Relaxed surfaces of TiO2 (Pmmn)

Miller indices refer to the conventional cell with roughly a = 3.7 Å, b = 3.0 Å, c = 5.8 Å. A slab's termination, or an adsorbate's site, needn't be the most stable one. Unless it was free, the lattice is the bulk crystal's, which may come from another functional.

A (001) slab (12 O and 6 Ti atoms), relaxed in r2SCAN+rVV10:
18
Lattice="3.024 0 0 0 3.705 0 0 0 30.6775" pbc="T T F"
O 1.512 0 7.342
Ti 0 0 8.354
O 0 1.852 8.965
O 1.512 0 9.958
Ti 1.512 1.852 10.571
O 0 1.852 11.579
O 1.512 0 13.222
Ti 0 0 14.23
O 0 1.852 14.846
O 1.512 0 15.832
Ti 1.512 1.852 16.448
O 0 1.852 17.456
O 1.512 0 19.098
Ti 0 0 20.106
O 0 1.852 20.719
O 1.512 0 21.713
Ti 1.512 1.852 22.324
O 0 1.852 23.336

A (001) slab (16 O and 8 Ti atoms), relaxed in r2SCAN+rVV10 with the first 8 atoms held:
24
Lattice="3.024 0 0 0 3.705 0 0 0 36.549" pbc="T T F"
O 0 1.852 14.846
O 1.512 0 15.831
Ti 1.512 1.852 16.448
O 0 1.852 17.456
O 1.512 0 19.093
Ti 0 0 20.101
O 0 1.852 20.718
O 1.512 0 21.703
O 1.512 0 7.342
Ti 0 0 8.354
O 0 1.852 8.965
O 1.512 0 9.958
Ti 1.512 1.852 10.571
O 0 1.852 11.579
O 1.512 0 13.222
Ti 0 0 14.23
Ti 1.512 1.852 22.319
O 0 1.852 23.327
O 1.512 0 24.97
Ti 0 0 25.978
O 0 1.852 26.591
O 1.512 0 27.584
Ti 1.512 1.852 28.195
O 0 1.852 29.207
